Relaxed structures: P63/mmc BN(0001) on P63/mmc MoSe2(0001)

12 cells of BN(0001) on 7 of MoSe2(0001), with [01-10] along [5-4-10]; the film is strained by +1.0% and +1.0% in the plane and +0.5% along its normal. The learned potential PET-MAD placed the film on the substrate, for up to three pairs of terminations. DFT then relaxed up to 6 Å on each side of the interface, with the rest of the substrate held and the rest of the film rigid, and the same atoms of each slab alone.

The interface (72 B, 28 Mo, 72 N and 56 Se atoms), relaxed in r2SCAN+rVV10:
228
Lattice="-1.655 8.5995 0 -6.6199 -5.733 0 0 0 57.6" pbc="T T F"
Se -6.615 -1.911 7.238
Se -3.305 -1.911 7.238
Se -4.96 0.955 7.238
Se -1.65 0.955 7.238
Se -6.615 3.822 7.238
Se -3.305 3.822 7.238
Se -1.65 6.688 7.238
Mo -6.617 -3.823 8.893
Mo -4.962 -0.956 8.893
Mo -1.652 -0.956 8.893
Mo -6.617 1.91 8.893
Mo -3.307 1.91 8.893
Mo -4.962 4.777 8.893
Mo -1.652 4.777 8.893
Se -6.617 -1.912 10.542
Se -3.307 -1.912 10.542
Se -4.962 0.954 10.542
Se -1.653 0.954 10.542
Se -6.617 3.821 10.542
Se -3.308 3.821 10.542
Se -1.653 6.687 10.542
Se -6.62 -3.822 13.827
Se -4.965 -0.955 13.827
Se -1.655 -0.956 13.827
Se -6.62 1.911 13.827
Se -3.31 1.911 13.827
Se -4.965 4.777 13.827
Se -1.655 4.777 13.827
Mo -6.62 -1.911 15.486
Mo -3.31 -1.911 15.486
Mo -4.965 0.956 15.486
Mo -1.655 0.955 15.486
Mo -6.62 3.822 15.486
Mo -3.31 3.822 15.486
Mo -1.655 6.689 15.486
Se -6.62 -3.822 17.145
Se -4.965 -0.955 17.145
Se -1.655 -0.956 17.145
Se -6.62 1.911 17.145
Se -3.31 1.911 17.145
Se -4.965 4.777 17.145
Se -1.655 4.777 17.145
Se -6.62 -1.911 20.39
Se -3.31 -1.911 20.39
Se -4.965 0.956 20.39
Se -1.655 0.955 20.39
Se -6.62 3.822 20.39
Se -3.31 3.822 20.39
Se -1.655 6.689 20.39
Mo -6.62 -3.822 22.049
Mo -4.965 -0.955 22.049
Mo -1.655 -0.956 22.049
Mo -6.62 1.911 22.049
Mo -3.31 1.911 22.049
Mo -4.965 4.777 22.049
Mo -1.655 4.777 22.049
Se -6.62 -1.911 23.708
Se -3.31 -1.911 23.708
Se -4.965 0.956 23.708
Se -1.655 0.955 23.708
Se -6.62 3.822 23.708
Se -3.31 3.822 23.708
Se -1.655 6.689 23.708
Se -6.614 -3.813 26.944
Se -4.959 -0.946 26.942
Se -1.65 -0.946 26.944
Se -6.615 1.92 26.944
Se -3.303 1.92 26.943
Se -4.96 4.786 26.943
Se -1.649 4.788 26.943
Mo -6.614 -1.901 28.599
Mo -3.305 -1.903 28.599
Mo -4.959 0.963 28.599
Mo -1.649 0.964 28.601
Mo -6.614 3.83 28.601
Mo -3.304 3.83 28.599
Mo -1.65 6.697 28.6
Se -6.613 -3.81 30.255
Se -4.959 -0.946 30.255
Se -1.653 -0.946 30.254
Se -6.613 1.917 30.254
Se -3.305 1.921 30.255
Se -4.958 4.787 30.254
Se -1.65 4.787 30.254
N -6.823 -4.26 33.731
B -7.099 -2.827 33.704
B -4.616 -2.349 33.691
N -5.996 -1.871 33.688
N -3.512 -1.393 33.685
B -6.271 -0.437 33.689
N -7.649 0.041 33.7
B -3.787 0.04 33.688
N -5.167 0.518 33.684
B -1.305 0.517 33.722
N -2.684 0.995 33.701
B -7.925 1.474 33.72
B -5.444 1.952 33.701
N -6.823 2.43 33.728
B -2.961 2.429 33.693
N -4.341 2.907 33.691
N -1.858 3.384 33.692
B -7.099 3.862 33.724
B -4.617 4.34 33.693
N -5.997 4.818 33.705
B -2.133 4.818 33.691
N -3.513 5.295 33.689
B -3.787 6.729 33.699
N -2.684 7.684 33.726
B -6.823 -4.25 36.98
N -7.099 -2.817 36.979
N -4.617 -2.339 36.978
B -5.996 -1.861 36.978
B -3.513 -1.384 36.978
N -6.272 -0.428 36.977
B -7.651 0.05 36.979
N -3.789 0.049 36.977
B -5.168 0.527 36.978
N -1.307 0.528 36.98
B -2.686 1.005 36.979
N -7.927 1.483 36.98
N -5.444 1.96 36.978
B -6.823 2.438 36.979
N -2.962 2.438 36.978
B -4.341 2.916 36.978
B -1.859 3.394 36.979
N -7.099 3.872 36.98
N -4.617 4.349 36.978
B -5.996 4.827 36.979
N -2.134 4.827 36.978
B -3.513 5.305 36.978
N -3.789 6.738 36.978
B -2.686 7.694 36.979
N -6.811 -4.246 40.265
B -7.087 -2.813 40.265
B -4.604 -2.335 40.265
N -5.983 -1.858 40.265
N -3.501 -1.38 40.265
B -6.259 -0.424 40.265
N -7.638 0.053 40.265
B -3.777 0.053 40.265
N -5.156 0.531 40.265
B -1.294 0.531 40.265
N -2.673 1.009 40.265
B -7.914 1.486 40.265
B -5.432 1.964 40.265
N -6.811 2.442 40.265
B -2.949 2.442 40.265
N -4.329 2.92 40.265
N -1.846 3.397 40.265
B -7.087 3.875 40.265
B -4.604 4.353 40.265
N -5.983 4.831 40.265
B -2.122 4.831 40.265
N -3.501 5.309 40.265
B -3.777 6.742 40.265
N -2.674 7.697 40.265
B -6.811 -4.246 43.518
N -7.087 -2.813 43.518
N -4.604 -2.335 43.518
B -5.983 -1.858 43.518
B -3.501 -1.38 43.518
N -6.259 -0.424 43.518
B -7.638 0.053 43.518
N -3.777 0.053 43.518
B -5.156 0.531 43.518
N -1.294 0.531 43.518
B -2.673 1.009 43.518
N -7.914 1.486 43.518
N -5.432 1.964 43.518
B -6.811 2.442 43.518
N -2.949 2.442 43.518
B -4.329 2.92 43.518
B -1.846 3.397 43.518
N -7.087 3.875 43.518
N -4.604 4.353 43.518
B -5.983 4.831 43.518
N -2.122 4.831 43.518
B -3.501 5.309 43.518
N -3.777 6.742 43.518
B -2.674 7.697 43.518
N -6.812 -4.253 46.898
B -7.087 -2.819 46.898
B -4.605 -2.342 46.898
N -5.984 -1.864 46.898
N -3.502 -1.386 46.898
B -6.26 -0.431 46.898
N -7.639 0.047 46.898
B -3.777 0.047 46.898
N -5.157 0.525 46.898
B -1.295 0.525 46.898
N -2.674 1.002 46.898
B -7.915 1.48 46.898
B -5.432 1.958 46.898
N -6.812 2.436 46.898
B -2.95 2.436 46.898
N -4.329 2.913 46.898
N -1.847 3.391 46.898
B -7.087 3.869 46.898
B -4.605 4.347 46.898
N -5.984 4.824 46.898
B -2.122 4.825 46.898
N -3.502 5.302 46.898
B -3.777 6.736 46.898
N -2.674 7.691 46.898
B -6.799 -4.246 50.25
N -7.075 -2.812 50.25
N -4.593 -2.335 50.25
B -5.972 -1.857 50.25
B -3.489 -1.379 50.25
N -6.248 -0.424 50.25
B -7.627 0.054 50.25
N -3.766 0.054 50.25
B -5.144 0.532 50.25
N -1.283 0.532 50.25
B -2.662 1.01 50.25
N -7.903 1.487 50.25
N -5.42 1.965 50.25
B -6.799 2.443 50.25
N -2.938 2.443 50.25
B -4.317 2.921 50.25
B -1.835 3.398 50.25
N -7.075 3.876 50.25
N -4.593 4.354 50.25
B -5.972 4.832 50.25
N -2.111 4.832 50.25
B -3.489 5.309 50.25
N -3.766 6.743 50.25
B -2.662 7.698 50.25

The strained slab of P63/mmc BN(0001) alone (72 B and 72 N atoms), relaxed in r2SCAN+rVV10:
144
Lattice="-1.655 8.5995 0 -6.6199 -5.733 0 0 0 30.24" pbc="T T F"
N -6.813 -4.241 6.762
B -7.089 -2.808 6.763
B -4.606 -2.33 6.763
N -5.986 -1.853 6.762
N -3.503 -1.375 6.762
B -6.261 -0.419 6.762
N -7.64 0.059 6.762
B -3.778 0.058 6.762
N -5.158 0.536 6.762
B -1.296 0.536 6.763
N -2.676 1.014 6.762
B -7.916 1.492 6.763
B -5.433 1.969 6.762
N -6.813 2.447 6.762
B -2.951 2.447 6.763
N -4.331 2.925 6.762
N -1.848 3.403 6.762
B -7.088 3.881 6.763
B -4.606 4.358 6.763
N -5.985 4.836 6.762
B -2.123 4.836 6.763
N -3.503 5.314 6.762
B -3.778 6.747 6.762
N -2.675 7.702 6.762
B -6.818 -4.243 10.11
N -7.093 -2.809 10.111
N -4.611 -2.332 10.111
B -5.99 -1.853 10.111
B -3.508 -1.376 10.111
N -6.266 -0.42 10.111
B -7.645 0.057 10.11
N -3.784 0.057 10.111
B -5.163 0.535 10.111
N -1.302 0.535 10.111
B -2.681 1.013 10.109
N -7.921 1.491 10.111
N -5.439 1.968 10.111
B -6.818 2.446 10.111
N -2.956 2.446 10.111
B -4.335 2.924 10.111
B -1.853 3.402 10.111
N -7.094 3.879 10.111
N -4.611 4.357 10.111
B -5.99 4.835 10.109
N -2.129 4.835 10.111
B -3.508 5.313 10.111
N -3.784 6.746 10.111
B -2.68 7.701 10.111
B -5.445 -4.716 13.494
N -6.824 -4.238 13.494
N -4.342 -3.76 13.494
B -7.1 -2.805 13.494
B -4.617 -2.327 13.494
N -5.997 -1.849 13.494
B -2.135 -1.849 13.494
N -3.514 -1.372 13.494
N -1.032 -0.894 13.494
B -6.272 -0.416 13.494
N -7.651 0.062 13.494
B -3.79 0.062 13.494
N -5.169 0.539 13.494
B -1.307 0.539 13.494
N -2.687 1.017 13.494
B -7.927 1.495 13.494
B -5.445 1.973 13.494
N -6.824 2.45 13.494
B -2.962 2.45 13.494
N -4.342 2.928 13.494
N -1.859 3.406 13.494
B -4.617 4.361 13.494
B -2.135 4.839 13.494
N -3.514 5.317 13.494
N -5.445 -4.716 16.747
B -6.824 -4.238 16.747
B -4.342 -3.76 16.747
N -7.1 -2.805 16.747
N -4.617 -2.327 16.747
B -5.997 -1.849 16.747
N -2.135 -1.849 16.747
B -3.514 -1.372 16.747
B -1.032 -0.894 16.747
N -6.272 -0.416 16.747
B -7.651 0.062 16.747
N -3.79 0.062 16.747
B -5.169 0.539 16.747
N -1.307 0.539 16.747
B -2.687 1.017 16.747
N -7.927 1.495 16.747
N -5.445 1.973 16.747
B -6.824 2.45 16.747
N -2.962 2.45 16.747
B -4.342 2.928 16.747
B -1.859 3.406 16.747
N -4.617 4.361 16.747
N -2.135 4.839 16.747
B -3.514 5.317 16.747
N -6.825 -4.245 20.126
B -7.1 -2.811 20.127
B -4.618 -2.333 20.127
N -5.997 -1.856 20.126
N -3.515 -1.378 20.126
B -6.273 -0.422 20.127
N -7.652 0.055 20.126
B -3.79 0.055 20.127
N -5.17 0.533 20.126
B -1.308 0.533 20.127
N -2.687 1.011 20.126
B -7.928 1.489 20.127
B -5.445 1.966 20.127
N -6.825 2.444 20.126
B -2.963 2.444 20.127
N -4.342 2.922 20.126
N -1.86 3.399 20.126
B -7.1 3.877 20.127
B -4.618 4.355 20.127
N -5.997 4.833 20.126
B -2.135 4.833 20.127
N -3.515 5.31 20.126
B -3.79 6.744 20.127
N -2.687 7.699 20.126
B -6.813 -4.237 23.478
N -7.089 -2.804 23.478
N -4.606 -2.326 23.478
B -5.985 -1.849 23.478
B -3.503 -1.371 23.478
N -6.261 -0.415 23.478
B -7.64 0.062 23.478
N -3.779 0.062 23.478
B -5.158 0.54 23.478
N -1.296 0.54 23.478
B -2.675 1.018 23.478
N -7.916 1.496 23.478
N -5.434 1.973 23.478
B -6.813 2.451 23.478
N -2.951 2.451 23.478
B -4.33 2.929 23.478
B -1.848 3.407 23.478
N -7.089 3.884 23.478
N -4.606 4.362 23.478
B -5.985 4.84 23.478
N -2.124 4.84 23.478
B -3.503 5.318 23.478
N -3.779 6.751 23.478
B -2.675 7.706 23.478
